Relaxed point defects in LiTlMgZnS4 (I-4)

Each is one defect in a periodic cell, named by the atoms that it adds and removes. Nearby atoms may have rearranged, and its site needn't be the most stable one. Unless it was free, the lattice is the bulk crystal's, which may come from another functional.

One S vacancy (Li6Mg6S23Tl6Zn6, charge +2), loosely relaxed in r2SCAN+rVV10:
47
Lattice="2.7968 -8.3904 -5.6264 2.7968 8.3904 -5.6264 8.3904 -2.7968 5.6264" pbc="T T T"
Mg 5.542 -2.778 -8.574
Zn 8.696 -0.416 -8.053
Mg 5.234 3.143 -8.124
S 4.068 -4.156 -7.156
S 7.011 -1.513 -7.077
S 4.082 1.35 -7.11
Tl 5.955 -5.222 -5.998
Li 2.824 -2.747 -5.666
Li 8.404 -2.805 -5.565
Tl 5.614 0.029 -5.572
Tl 11.196 -0.01 -5.561
Tl 5.598 5.573 -5.569
S 12.576 -4.033 -4.197
S 4.179 -1.503 -4.171
S 7.066 1.504 -4.166
S 4.175 4.042 -4.159
S 6.991 -4.119 -4.088
S 9.76 -1.492 -4.138
Zn 5.668 2.789 -2.86
Mg 8.407 -5.677 -2.814
Zn 11.132 -2.828 -2.823
Zn 5.554 -2.749 -2.806
Mg 2.789 -0.011 -2.842
Mg 8.402 0.004 -2.775
S 9.884 -9.757 -1.48
S 6.859 -7.015 -1.463
S 4.311 -4.213 -1.47
S 9.863 -4.241 -1.498
S 1.342 -1.4 -1.465
S 6.874 -1.383 -1.478
S 4.349 1.355 -1.508
S 9.929 1.395 -1.473
S 6.863 4.235 -1.477
Li 11.028 5.451 -0.199
Li 5.602 -5.595 -0.008
Tl 8.382 -2.81 -0.023
Li 5.637 0.007 0.006
Li 11.161 -0.049 -0.009
Tl 8.387 2.8 -0.037
S 9.791 -6.792 1.415
S 7.009 1.288 1.449
S 6.961 -4.295 1.456
S 4.233 -1.283 1.463
S 9.803 -1.32 1.459
Zn 8.354 -5.542 2.806
Mg 5.621 -2.812 2.813
Zn 8.397 -0.036 2.757

One S vacancy (Li6Mg6S23Tl6Zn6, charge -2), loosely relaxed in r2SCAN+rVV10:
47
Lattice="2.7968 -8.3904 -5.6264 2.7968 8.3904 -5.6264 8.3904 -2.7968 5.6264" pbc="T T T"
Mg 5.542 -2.932 -8.436
Zn 8.594 -0.416 -8.164
S 3.983 -4.166 -7.184
S 4.346 1.37 -7.237
S 7.055 -1.608 -7.046
Li 2.928 2.723 -5.753
Li 13.83 -2.733 -5.689
Tl 5.641 -0.032 -5.58
Li 8.422 2.749 -5.604
Tl 5.555 5.663 -5.589
Li 8.456 -2.853 -5.506
Tl 4.93 -5.982 -5.349
S 6.794 -4.043 -4.328
S 12.654 -4.111 -4.155
S 9.894 -1.432 -4.207
S 4.209 4.035 -4.162
S 4.135 -1.447 -4.148
S 7.055 1.481 -4.104
Mg 8.034 -5.551 -2.941
Zn 11.167 -2.789 -2.883
Zn 5.669 -2.71 -2.862
Mg 8.526 -0.036 -2.839
Mg 2.825 0.113 -2.801
Zn 5.583 2.739 -2.715
Mg 3.334 -5.593 -2.602
S 5.859 -6.642 -2.164
S 9.894 -9.817 -1.554
S 9.799 -4.279 -1.583
S 6.935 -1.288 -1.466
S 9.97 1.404 -1.46
S 6.954 4.192 -1.485
S 1.318 -1.237 -1.379
S 4.192 1.482 -1.401
S 4.479 -3.948 -1.235
Tl 8.37 -7.813 -0.214
Tl 8.425 -2.804 -0.06
Li 5.527 0.064 -0.055
Li 11.156 -5.632 -0.011
Tl 8.385 2.739 0.044
S 9.834 -1.255 1.381
S 7.172 -4.451 1.457
S 4.324 -1.362 1.539
S 6.844 1.33 1.485
S 10.2 -6.943 1.772
Mg 5.771 -2.931 2.799
Zn 8.339 -0.003 2.781
Zn 8.657 -5.661 2.867

One S vacancy (Li6Mg6S23Tl6Zn6, charge -1, atomic moments summing to 0.7 μB), loosely relaxed in r2SCAN+rVV10:
47
Lattice="2.7968 -8.3904 -5.6264 2.7968 8.3904 -5.6264 8.3904 -2.7968 5.6264" pbc="T T T"
Mg 5.566 -2.906 -8.4
Zn 8.697 -0.27 -8.194
S 4.196 1.409 -7.219
S 4.097 -4.224 -7.071
S 7.065 -1.408 -7.139
Li 2.865 2.79 -5.707
Li 8.343 -2.845 -5.623
Li 13.951 -2.81 -5.625
Tl 5.616 0.037 -5.578
Li 8.349 2.78 -5.582
Tl 5.025 -6.026 -5.168
S 6.883 -4.148 -4.299
S 4.166 -1.465 -4.164
S 9.739 -1.521 -4.153
S 12.645 -4.103 -4.13
S 6.985 1.536 -4.074
S 4.18 4.047 -4.143
Mg 8.322 -5.52 -2.957
Zn 5.67 -2.807 -2.911
Zn 11.162 -2.801 -2.858
Mg 2.816 -5.448 -2.81
Mg 8.416 -0.003 -2.812
Mg 2.831 0.085 -2.799
Zn 5.496 2.775 -2.675
S 6.759 -6.843 -1.595
S 10.009 -9.864 -1.537
S 4.401 -4.233 -1.507
S 9.861 -4.217 -1.538
S 6.873 -1.363 -1.5
S 1.299 -1.278 -1.454
S 9.93 1.414 -1.498
S 6.926 4.232 -1.487
S 4.162 1.451 -1.35
Tl 8.44 -8.309 -0.06
Li 11.229 -5.559 -0.093
Li 5.573 0.066 -0.067
Tl 2.799 -2.831 -0.043
Tl 8.405 -2.771 -0.043
Tl 8.407 2.801 0.003
S 7.012 -4.322 1.42
S 9.846 -1.268 1.387
S 6.982 1.297 1.449
S 9.903 -6.745 1.514
S 4.295 -1.309 1.465
Zn 8.436 -5.517 2.831
Mg 5.683 -2.832 2.798
Zn 8.456 0.038 2.797

One Li vacancy (Li5Mg6S24Tl6Zn6, charge -1), relaxed in r2SCAN+rVV10:
47
Lattice="2.7968 -8.3904 -5.6264 2.7968 8.3904 -5.6264 8.3904 -2.7968 5.6264" pbc="T T T"
Mg 5.583 -2.771 -8.46
S 4.099 -4.175 -7.115
S 7.098 -1.412 -7.094
S 4.089 1.413 -7.099
Tl 5.526 -5.648 -5.598
Li 8.391 -2.809 -5.627
Tl 5.584 -0.005 -5.621
Li 2.801 2.806 -5.629
S 4.137 -7.163 -4.185
S 6.992 -4.107 -4.161
S 12.66 -4.029 -4.18
S 9.778 -1.503 -4.153
S 4.188 4.101 -4.151
S 4.167 -1.504 -4.139
S 7.003 1.502 -4.145
Zn 5.581 -8.365 -2.835
Mg 2.818 -5.628 -2.84
Mg 8.386 -5.604 -2.822
Zn 5.59 -2.813 -2.811
Zn 11.215 -2.825 -2.841
Mg 2.761 -0.015 -2.783
Mg 8.405 0.005 -2.815
Zn 5.59 2.808 -2.8
S 6.901 -6.987 -1.47
S 4.285 -4.216 -1.474
S 9.892 -4.217 -1.486
S 6.893 -1.385 -1.485
S 4.287 1.385 -1.478
S 9.889 1.389 -1.472
S 6.906 4.211 -1.473
S 9.954 -9.85 -1.446
S 1.24 -1.34 -1.44
Tl 8.449 -8.444 -0.039
Li 5.594 -5.598 -0.007
Li 11.185 -5.608 -0.005
Tl 8.398 -2.803 0.003
Tl 2.755 -2.741 -0.035
Li 5.591 0.002 -0.004
Tl 8.448 2.851 0.05
S 9.806 -6.9 1.479
S 6.986 -4.31 1.47
S 4.222 -1.303 1.484
S 9.806 -1.291 1.47
S 6.988 1.3 1.465
Zn 8.428 -5.581 2.839
Mg 5.63 -2.784 2.834
Zn 8.361 -0.017 2.835

One Mg vacancy (Li6Mg5S24Tl6Zn6, charge -2), loosely relaxed in r2SCAN+rVV10:
47
Lattice="2.7968 -8.3904 -5.6264 2.7968 8.3904 -5.6264 8.3904 -2.7968 5.6264" pbc="T T T"
Mg 5.62 -2.807 -8.436
S 4.12 1.484 -7.199
S 4.11 -4.187 -7.095
S 7.088 -1.416 -7.09
Tl 5.491 0.086 -5.73
Li 2.835 2.773 -5.683
Li 2.826 -8.355 -5.562
Li 2.78 -2.829 -5.571
Li 8.385 -2.792 -5.637
Tl 5.492 -5.685 -5.51
S 7.019 -4.097 -4.172
S 4.203 -1.477 -4.153
S 9.782 -1.51 -4.174
S 6.992 1.499 -4.169
S 4.196 4.104 -4.177
S 12.583 -4.111 -4.13
S 4.119 -7.064 -4.048
Zn 5.553 -8.379 -2.856
Mg 8.39 -0.007 -2.858
Mg 8.365 -5.598 -2.808
Zn 5.577 -2.835 -2.794
Zn 11.202 -2.746 -2.757
Mg 2.801 -0.013 -2.803
Zn 5.584 2.794 -2.829
S 4.28 -4.267 -1.583
S 9.884 -9.798 -1.45
S 6.908 -7.008 -1.473
S 9.884 -4.226 -1.467
S 6.901 -1.373 -1.484
S 4.281 1.403 -1.47
S 9.875 1.388 -1.498
S 6.894 4.208 -1.479
S 1.287 -1.363 -1.448
Li 5.558 -5.574 -0.065
Tl 2.895 -2.881 -0.117
Tl 8.381 -2.805 0.004
Li 5.573 -0.007 -0.009
Tl 8.404 2.79 0.003
Tl 8.479 -8.275 0.106
S 6.959 -4.295 1.478
S 4.198 -1.31 1.467
S 9.809 -1.289 1.473
S 6.972 1.286 1.479
S 9.868 -6.909 1.573
Zn 8.447 -5.6 2.775
Mg 5.592 -2.769 2.821
Zn 8.391 -0.005 2.844

One Mg vacancy (Li6Mg5S24Tl6Zn6, charge -1, atomic moments summing to 0.7 μB), relaxed in r2SCAN+rVV10:
47
Lattice="2.7968 -8.3904 -5.6264 2.7968 8.3904 -5.6264 8.3904 -2.7968 5.6264" pbc="T T T"
Mg 5.619 -2.821 -8.437
Zn 8.375 -0.014 -8.418
S 4.203 1.464 -7.276
S 4.108 -4.193 -7.087
S 7.087 -1.432 -7.078
Tl 5.515 0.076 -5.711
Li 2.868 2.774 -5.719
Li 2.823 -2.81 -5.586
Li 8.392 -2.802 -5.622
Li 13.936 -2.784 -5.576
Tl 5.524 -5.63 -5.514
S 4.204 -1.459 -4.15
S 9.789 -1.508 -4.165
S 6.983 1.511 -4.169
S 4.19 4.09 -4.183
S 4.138 -7.134 -4.077
S 7.018 -4.09 -4.138
S 12.577 -4.138 -4.134
Mg 8.377 -0.007 -2.862
Mg 8.389 -5.595 -2.793
Zn 5.575 -2.807 -2.784
Zn 11.214 -2.769 -2.776
Mg 2.793 0.003 -2.8
Zn 5.572 2.793 -2.817
Mg 8.382 5.614 -2.797
S 4.216 -4.248 -1.638
S 9.883 -9.789 -1.46
S 6.908 -6.993 -1.457
S 9.906 -4.214 -1.452
S 6.895 -1.369 -1.474
S 9.872 1.38 -1.505
S 6.886 4.203 -1.478
S 1.284 -1.357 -1.442
S 4.269 1.405 -1.448
Li 5.526 -5.566 -0.08
Tl 2.878 -2.877 -0.092
Tl 8.388 -2.792 0.006
Li 5.574 -0.002 -0.001
Tl 8.381 2.771 -0.002
Tl 8.473 -8.301 0.105
S 6.953 -4.296 1.464
S 4.188 -1.304 1.469
S 9.83 -1.279 1.452
S 6.97 1.277 1.489
S 9.866 -6.862 1.562
Zn 8.41 -5.584 2.812
Zn 8.408 -0.009 2.827

One Zn vacancy (Li6Mg6S24Tl6Zn5, charge -2), loosely relaxed in r2SCAN+rVV10:
47
Lattice="2.7968 -8.3904 -5.6264 2.7968 8.3904 -5.6264 8.3904 -2.7968 5.6264" pbc="T T T"
Mg 5.608 -2.844 -8.463
Zn 8.381 -0.03 -8.448
Mg 5.59 2.803 -8.419
S 4.085 -4.184 -7.075
S 7.087 -1.428 -7.108
S 4.105 1.409 -7.078
Tl 5.667 -5.701 -5.702
Li 8.412 -2.834 -5.655
Li 2.795 -2.799 -5.625
Tl 11.171 -0.022 -5.629
Tl 5.709 0.064 -5.554
Li 2.827 2.837 -5.595
Li 8.349 2.768 -5.618
Li 2.796 8.386 -5.622
Tl 5.476 5.533 -5.534
S 6.981 -4.111 -4.155
S 4.181 -1.499 -4.179
S 4.167 -7.088 -4.133
S 12.611 -4.097 -4.132
S 9.783 -1.517 -4.13
S 7.03 1.525 -4.116
S 4.18 4.063 -4.104
Mg 8.392 -5.596 -2.843
Zn 5.567 -2.802 -2.827
Zn 11.223 -2.802 -2.79
Mg 2.846 0.011 -2.781
Mg 8.379 0.038 -2.841
Zn 11.168 2.804 -2.788
Mg 8.339 5.581 -2.795
S 9.891 -9.801 -1.491
S 6.894 -6.978 -1.488
S 4.269 -4.181 -1.464
S 9.877 -4.215 -1.475
S 1.298 -1.37 -1.491
S 6.895 -1.39 -1.49
S 4.322 1.394 -1.523
S 9.889 1.383 -1.458
S 6.875 4.223 -1.506
Tl 8.327 2.913 -0.083
Tl 8.377 -2.779 0.013
Li 5.558 0.035 -0.044
S 4.209 -1.284 1.447
S 9.786 -6.89 1.478
S 6.968 -4.297 1.469
S 9.804 -1.3 1.48
S 6.999 1.313 1.453
Zn 8.399 0.03 2.806

One Zn vacancy (Li6Mg6S24Tl6Zn5, charge -1, atomic moments summing to 0.6 μB), relaxed in r2SCAN+rVV10:
47
Lattice="2.7968 -8.3904 -5.6264 2.7968 8.3904 -5.6264 8.3904 -2.7968 5.6264" pbc="T T T"
Mg 5.607 -2.849 -8.4
Zn 8.383 -0.024 -8.438
Mg 5.592 2.803 -8.432
S 4.067 -4.191 -7.065
S 7.107 -1.427 -7.08
S 4.111 1.399 -7.093
Tl 5.626 -5.694 -5.672
Li 8.408 -2.867 -5.646
Tl 11.179 -0.011 -5.621
Tl 5.676 0.063 -5.556
Li 2.8 2.77 -5.619
Tl 5.527 5.536 -5.556
S 6.975 -4.116 -4.154
S 4.185 -1.483 -4.167
S 4.163 -7.107 -4.132
S 12.629 -4.112 -4.116
S 9.774 -1.519 -4.137
S 7.061 1.554 -4.15
S 4.144 4.04 -4.138
Mg 8.387 -5.595 -2.831
Zn 5.577 -2.795 -2.828
Zn 11.213 -2.809 -2.794
Mg 2.826 0.023 -2.787
Mg 8.388 0.037 -2.804
Zn 11.185 2.806 -2.797
Mg 8.357 5.581 -2.806
S 4.306 1.483 -1.579
S 9.882 -9.807 -1.481
S 6.891 -6.982 -1.482
S 4.279 -4.188 -1.477
S 9.875 -4.208 -1.477
S 1.306 -1.379 -1.472
S 6.882 -1.376 -1.491
S 6.887 4.163 -1.542
S 9.91 1.393 -1.449
Li 5.548 0.073 -0.064
Li 5.59 -5.577 -0.021
Li 11.182 -5.581 0.008
Tl 8.373 -2.779 0.004
Tl 8.354 2.891 -0.041
Li 11.181 5.584 0.004
S 4.206 -1.282 1.449
S 9.793 -6.887 1.478
S 6.981 -4.295 1.473
S 9.785 -1.299 1.485
S 6.985 1.31 1.456
Zn 8.381 0.023 2.813

One Tl vacancy (Li6Mg6S24Tl5Zn6, charge -3), loosely relaxed in r2SCAN+rVV10:
47
Lattice="2.7968 -8.3904 -5.6264 2.7968 8.3904 -5.6264 8.3904 -2.7968 5.6264" pbc="T T T"
Mg 5.665 -2.672 -8.354
Zn 8.324 -0.111 -8.384
Mg 5.537 2.696 -8.351
S 4.093 -4.166 -7.131
S 7.04 -1.316 -7.035
S 4.145 1.36 -7.031
Li 8.29 -2.705 -5.676
Li 2.87 2.718 -5.661
Tl 5.59 -5.589 -5.633
Li 2.886 -2.713 -5.588
Tl 11.15 0.017 -5.586
Li 8.324 2.702 -5.595
Tl 5.585 5.529 -5.631
S 4.192 -7.094 -4.162
S 12.585 -4.072 -4.153
S 9.749 -1.506 -4.153
S 4.27 -1.441 -4.231
S 6.948 1.477 -4.198
S 7.006 -4.103 -4.143
S 4.143 4.12 -4.121
Zn 5.477 -2.741 -2.895
Mg 2.915 -0.076 -2.901
Mg 8.294 0.066 -2.907
Zn 5.684 2.758 -2.895
Mg 8.407 -5.595 -2.839
Mg 8.37 5.582 -2.831
Zn 11.248 -2.665 -2.731
S 9.868 -9.8 -1.488
S 6.919 -6.983 -1.518
S 4.308 -4.237 -1.48
S 9.891 -4.219 -1.499
S 1.317 -1.374 -1.489
S 6.897 -1.405 -1.49
S 9.9 1.348 -1.483
S 4.294 1.409 -1.489
S 6.872 4.249 -1.45
Li 5.599 0.001 -0.051
Tl 8.399 -2.8 -0.021
Li 0.004 0.002 -0.004
Tl 8.436 2.836 -0.046
S 4.228 -1.299 1.431
S 6.998 1.297 1.436
S 9.848 -6.893 1.461
S 6.984 -4.32 1.473
S 9.804 -1.318 1.498
Zn 8.419 -5.62 2.816
Zn 8.4 0.001 2.806

One Tl vacancy (Li6Mg6S24Tl5Zn6, charge -2, atomic moments summing to 0.6 μB), relaxed in r2SCAN+rVV10:
47
Lattice="2.7968 -8.3904 -5.6264 2.7968 8.3904 -5.6264 8.3904 -2.7968 5.6264" pbc="T T T"
Mg 5.619 -2.677 -8.385
Zn 8.355 -0.06 -8.417
Mg 5.581 2.694 -8.373
S 4.086 -4.155 -7.126
S 7.01 -1.26 -7.069
S 4.195 1.28 -7.056
Tl 5.597 -5.566 -5.638
Li 2.893 -2.703 -5.584
Li 8.28 -2.678 -5.649
Tl 11.181 0.022 -5.602
Li 2.895 2.682 -5.637
Li 8.305 2.69 -5.612
Tl 5.58 5.548 -5.634
S 4.204 -7.093 -4.184
S 12.579 -4.072 -4.188
S 9.769 -1.495 -4.15
S 4.293 -1.396 -4.212
S 6.928 1.433 -4.181
S 7.001 -4.078 -4.139
S 4.149 4.125 -4.117
Zn 5.508 -2.717 -2.866
Mg 2.89 -0.052 -2.878
Mg 8.319 0.044 -2.871
Zn 5.644 2.743 -2.884
Mg 8.401 -5.583 -2.838
Zn 11.232 -2.716 -2.768
Zn 11.209 2.763 -2.809
Mg 8.374 5.576 -2.83
S 9.875 -9.8 -1.497
S 6.919 -6.976 -1.507
S 4.305 -4.22 -1.487
S 9.893 -4.218 -1.491
S 1.313 -1.38 -1.498
S 6.903 -1.397 -1.463
S 9.919 1.329 -1.47
S 4.288 1.406 -1.476
S 6.847 4.24 -1.472
Tl 8.411 2.815 -0.054
Tl 8.387 -2.817 -0.004
Li 0.011 0.006 -0.024
Li 5.591 0.003 -0.032
S 4.217 -1.303 1.447
S 6.989 1.301 1.443
S 9.859 -6.902 1.484
S 6.967 -4.346 1.475
S 9.799 -1.319 1.493
Zn 8.399 0.007 2.802

One interstitial S atom (Li6Mg6S25Tl6Zn6, charge -2), loosely relaxed in r2SCAN+rVV10:
49
Lattice="2.7968 -8.3904 -5.6264 2.7968 8.3904 -5.6264 8.3904 -2.7968 5.6264" pbc="T T T"
Mg 5.559 2.783 -8.485
Zn 8.343 -0.043 -8.413
Mg 5.638 -2.736 -8.33
S 7.191 -1.402 -6.978
S 4.063 1.533 -7
S 4.963 -4.111 -6.347
Li 2.932 -2.907 -5.701
Tl 11.145 -0.026 -5.657
Tl 5.467 5.592 -5.706
Li 8.463 -2.865 -5.622
Tl 5.596 0.032 -5.631
Tl 6.234 -6.253 -5.039
S 7.065 1.579 -4.267
S 4.098 -1.446 -4.24
S 4.126 4.142 -4.157
S 12.847 -3.816 -4.122
S 9.792 -1.503 -4.138
S 3.921 -7.351 -4.033
S 7.173 -3.841 -3.953
Mg 2.671 0.059 -2.989
Zn 5.537 -2.682 -2.888
Mg 8.37 0.062 -2.875
Zn 5.62 2.817 -2.859
Mg 8.279 5.499 -2.933
Mg 8.441 -5.503 -2.773
Zn 11.287 -2.707 -2.794
S 11.872 -6.745 -2.198
S 4.338 1.243 -1.838
S 9.742 -9.868 -1.596
S 4.244 -4.149 -1.568
S 1.241 -1.374 -1.621
S 9.918 1.391 -1.601
S 6.905 -6.967 -1.516
S 10.007 -4.176 -1.461
S 6.83 -1.264 -1.525
S 6.895 4.184 -1.508
Tl 8.348 -2.781 -0.23
Li 5.398 -0.038 -0.185
Li 5.578 -5.548 -0.148
Li 11.084 0.098 0.011
Tl 8.542 2.846 0.186
S 6.617 1.353 1.248
S 6.963 -4.285 1.322
S 9.623 -1.262 1.343
S 9.825 -6.897 1.365
S 4.125 -1.327 1.39
Zn 7.957 -0.12 2.48
Zn 8.354 -5.609 2.667
Li 8.405 -2.722 5.409

One interstitial S atom (Li6Mg6S25Tl6Zn6, charge -1, atomic moments summing to 0.7 μB), loosely relaxed in r2SCAN+rVV10:
49
Lattice="2.7968 -8.3904 -5.6264 2.7968 8.3904 -5.6264 8.3904 -2.7968 5.6264" pbc="T T T"
Mg 5.595 -2.729 -8.419
Zn 8.358 -0.001 -8.434
S 7.149 -1.378 -7.066
S 4.069 1.486 -7.075
S 4.94 -3.975 -6.344
Li 2.884 -2.858 -5.653
Tl 11.151 -0.018 -5.659
Tl 5.513 5.602 -5.693
Li 8.392 -2.815 -5.635
Tl 5.583 0.014 -5.647
Tl 6.118 -6.08 -5.218
S 7.047 1.561 -4.258
S 12.677 -3.943 -4.213
S 9.76 -1.491 -4.158
S 4.131 -1.441 -4.183
S 4.133 4.128 -4.173
S 4.021 -7.237 -4.097
S 7.182 -3.941 -3.961
Mg 2.775 -5.588 -2.858
Zn 5.561 -2.728 -2.869
Mg 2.693 0.029 -2.923
Mg 8.364 0.055 -2.865
Zn 5.608 2.816 -2.89
Mg 8.29 5.538 -2.917
Mg 8.506 -5.561 -2.765
Zn 11.23 -2.739 -2.827
S 11.843 -6.737 -2.177
S 4.372 1.247 -1.756
S 9.771 -9.875 -1.564
S 1.236 -1.377 -1.571
S 6.923 -6.961 -1.534
S 4.262 -4.164 -1.544
S 6.858 -1.311 -1.526
S 9.883 1.411 -1.537
S 6.849 4.212 -1.512
S 9.991 -4.17 -1.441
Tl 8.347 -2.803 -0.167
Li 5.479 -0.052 -0.153
Li 5.59 -5.566 -0.13
Li 11.126 0.055 -0.014
Tl 8.428 2.856 0.035
S 6.76 1.319 1.263
S 9.797 -6.887 1.399
S 6.944 -4.291 1.366
S 4.151 -1.287 1.399
S 9.701 -1.295 1.36
Zn 8.066 -0.186 2.526
Zn 8.346 -5.594 2.709
Li 8.385 -2.751 5.485

One interstitial Li atom (Li7Mg6S24Tl6Zn6, charge +1), loosely relaxed in r2SCAN+rVV10:
49
Lattice="2.7968 -8.3904 -5.6264 2.7968 8.3904 -5.6264 8.3904 -2.7968 5.6264" pbc="T T T"
Mg 5.731 -2.837 -8.434
Zn 8.391 -0.005 -8.441
S 4.136 -4.193 -7.106
S 7.121 -1.405 -7.086
S 4.104 1.415 -7.104
Tl 5.628 -5.663 -5.568
Li 2.801 -2.791 -5.591
Li 8.394 -2.799 -5.634
Li 13.953 -2.83 -5.607
Tl 5.594 -0.003 -5.619
Li 2.806 2.789 -5.646
Li 8.371 2.794 -5.626
S 6.976 -4.049 -4.176
S 9.785 -1.518 -4.186
S 7.012 1.493 -4.155
S 4.213 4.068 -4.204
S 4.155 -7.119 -4.149
S 12.567 -4.178 -4.106
S 4.168 -1.488 -4.147
Mg 8.394 -0.028 -2.855
Mg 2.804 -5.584 -2.809
Mg 8.266 -5.554 -2.798
Li 11.188 -5.595 -2.827
Zn 5.569 -2.775 -2.806
Zn 11.175 -2.731 -2.801
Mg 2.788 0 -2.8
Zn 5.593 2.784 -2.845
S 9.884 -9.823 -1.467
S 6.859 -6.979 -1.462
S 4.312 -4.208 -1.479
S 9.849 -4.191 -1.476
S 1.279 -1.375 -1.467
S 6.887 -1.362 -1.477
S 9.919 1.347 -1.522
S 4.306 1.39 -1.479
S 6.862 4.232 -1.51
Tl 8.395 2.791 -0.182
Tl 8.395 -8.371 -0.009
Tl 2.823 -2.777 -0.022
Li 5.618 0.038 0.012
Tl 8.316 -2.75 0.057
S 9.813 -6.888 1.468
S 6.964 -4.316 1.477
S 4.22 -1.262 1.458
S 9.818 -1.286 1.461
S 7.013 1.369 1.522
Zn 8.419 -5.586 2.797
Mg 5.583 -2.779 2.788
Zn 8.41 -0.07 2.839

One interstitial Mg atom (Li6Mg7S24Tl6Zn6, charge +2), loosely relaxed in r2SCAN+rVV10:
49
Lattice="2.7968 -8.3904 -5.6264 2.7968 8.3904 -5.6264 8.3904 -2.7968 5.6264" pbc="T T T"
Mg 5.829 -2.858 -8.435
Zn 8.387 -0.017 -8.438
S 4.155 -4.204 -7.112
S 7.136 -1.402 -7.068
S 4.129 1.424 -7.09
Li 2.816 2.785 -5.651
Li 8.396 -2.804 -5.633
Tl 5.61 -0.001 -5.607
Li 8.358 2.792 -5.621
Tl 5.677 -5.73 -5.508
Li 2.811 -2.782 -5.503
S 6.953 -4.024 -4.194
S 9.786 -1.521 -4.213
S 4.234 4.057 -4.241
S 4.143 -7.131 -4.14
S 12.578 -4.192 -4.107
S 4.177 -1.464 -4.134
S 7.024 1.489 -4.147
Mg 8.407 -0.04 -2.871
Zn 5.587 2.776 -2.874
Mg 2.815 -5.574 -2.801
Mg 11.186 -5.591 -2.779
Mg 8.171 -5.521 -2.776
Zn 5.548 -2.768 -2.802
Zn 11.177 -2.637 -2.796
Mg 2.778 -0.003 -2.795
S 9.864 -9.839 -1.463
S 6.835 -6.986 -1.451
S 4.325 -4.207 -1.476
S 9.836 -4.171 -1.478
S 1.274 -1.373 -1.466
S 6.891 -1.359 -1.49
S 9.943 1.326 -1.538
S 4.302 1.396 -1.492
S 6.831 4.237 -1.524
Tl 8.402 2.782 -0.304
Tl 8.394 -8.355 -0.015
Tl 2.838 -2.766 -0.043
Li 5.596 0.025 -0.021
Li 11.174 5.573 0
Tl 8.234 -2.706 0.119
S 9.826 -1.292 1.441
S 4.218 -1.249 1.447
S 9.812 -6.898 1.472
S 6.951 -4.332 1.492
S 6.999 1.381 1.531
Zn 8.438 -5.584 2.794
Mg 5.557 -2.773 2.778
Zn 8.424 -0.155 2.854

One interstitial Zn atom (Li6Mg6S24Tl6Zn7, charge +2), loosely relaxed in r2SCAN+rVV10:
49
Lattice="2.7968 -8.3904 -5.6264 2.7968 8.3904 -5.6264 8.3904 -2.7968 5.6264" pbc="T T T"
Mg 5.604 -2.798 -8.455
Zn 8.232 -0.079 -8.511
S 4.126 -4.167 -7.083
S 7.082 -1.434 -7.091
S 4.128 1.429 -7.115
Tl 5.483 5.423 -5.796
Tl 5.672 -5.583 -5.655
Li 8.39 -2.799 -5.66
Li 2.843 -2.804 -5.633
Tl 5.573 -0.01 -5.615
Li 2.82 2.761 -5.628
Tl 11.202 -0.028 -5.344
S 4.195 -7.098 -4.236
S 7.022 -4.057 -4.171
S 12.608 -4.073 -4.159
S 4.185 -1.52 -4.155
S 7.05 1.487 -4.198
S 4.193 4.071 -4.152
S 9.739 -1.571 -4.113
Zn 8.399 -8.425 -2.904
Zn 5.622 2.737 -2.863
Mg 8.339 5.375 -2.915
Mg 2.872 -5.64 -2.819
Mg 8.474 -5.422 -2.836
Zn 5.611 -2.776 -2.836
Zn 11.216 -2.799 -2.763
Mg 2.818 -0.021 -2.827
Mg 8.365 -0.01 -2.801
S 9.774 -9.771 -1.593
S 7.024 -7.084 -1.591
S 4.366 -4.238 -1.501
S 1.282 -1.379 -1.493
S 6.898 -1.403 -1.471
S 9.935 1.339 -1.494
S 4.313 1.373 -1.516
S 6.849 4.163 -1.473
S 9.954 -4.195 -1.418
Li 5.629 -5.656 -0.064
Li 5.595 0.002 -0.113
Tl 8.529 2.889 -0.134
Tl 8.401 -2.787 -0.001
S 7.018 -4.39 1.402
S 4.192 -1.36 1.437
S 9.89 -6.876 1.501
S 9.834 -1.315 1.465
S 7.021 1.326 1.476
Zn 8.412 -5.608 2.8
Zn 8.562 0.036 2.789
Li 8.382 -2.801 5.592

One interstitial Tl atom (Li6Mg6S24Tl7Zn6, charge +3), loosely relaxed in r2SCAN+rVV10:
49
Lattice="2.7968 -8.3904 -5.6264 2.7968 8.3904 -5.6264 8.3904 -2.7968 5.6264" pbc="T T T"
Li 5.561 -0.055 -11.164
Mg 5.797 -2.588 -8.161
S 4.243 1.265 -7.222
S 4.153 -4.234 -7.148
S 7.255 -1.233 -6.955
Li 3.011 2.553 -5.852
Tl 5.682 -5.7 -5.57
Li 2.789 -2.853 -5.605
Li 8.37 2.813 -5.599
Li 8.339 -2.698 -5.495
Tl 5.628 0.03 -5.502
Tl 11.064 0.095 -5.514
S 4.156 -7.086 -4.168
S 12.523 -4.289 -4.16
S 4.195 -1.556 -4.175
S 4.101 4.223 -4.178
S 7.036 -4.131 -4.148
S 9.786 -1.52 -4.052
S 7.026 1.561 -4.076
Zn 5.481 2.78 -2.889
Zn 5.622 -8.248 -2.799
Mg 2.829 -5.554 -2.829
Mg 8.455 -5.602 -2.802
Zn 5.589 -2.855 -2.827
Zn 11.167 -2.865 -2.769
Mg 2.854 -0.039 -2.836
Mg 8.347 -0.042 -2.764
S 6.574 4.493 -1.689
S 6.918 -6.881 -1.453
S 6.848 -1.425 -1.47
S 1.26 -1.279 -1.478
S 4.331 1.366 -1.512
S 9.923 -4.257 -1.421
S 4.291 -4.203 -1.433
S 9.757 1.516 -1.385
S 9.714 -9.904 -1.288
Tl 7.953 3.158 -0.292
Tl 8.269 -2.935 -0.084
Tl 2.87 -2.627 -0.112
Li 5.647 0.013 -0.038
Tl 9.84 1.313 1.3
S 4.186 -1.146 1.433
S 7.102 1.315 1.411
S 9.775 -6.856 1.536
S 6.931 -4.302 1.543
S 9.727 -1.329 1.491
Mg 5.542 -2.677 2.705
Zn 8.427 -5.521 2.842
Zn 8.313 -0.298 3.131
